Relaxed crystal structures

Th4Ge3N2 (C2/m), relaxed in r2SCAN+rVV10:
{"group": "C2/m", "cell": {"a": 13.336, "b": 4.164, "c": 9.516, "beta": 126.09}, "sites": [["Th", "4i", 0.1064, 0, 0.3869], ["Th", "4i", 0.3056, 0, 0.8657], ["Ge", "2a", 0, 0, 0], ["Ge", "4i", 0.4019, 0, 0.3429], ["N", "4i", 0.3124, 0, 0.6404]]}

Th4Ge3N2 (C2/m), relaxed in r2SCAN:
{"group": "C2/m", "cell": {"a": 13.41, "b": 4.175, "c": 9.617, "beta": 126.3}, "sites": [["Th", "4i", 0.1064, 0, 0.3869], ["Th", "4i", 0.3055, 0, 0.8624], ["Ge", "2a", 0, 0, 0], ["Ge", "4i", 0.4019, 0, 0.3444], ["N", "4i", 0.3122, 0, 0.6394]]}
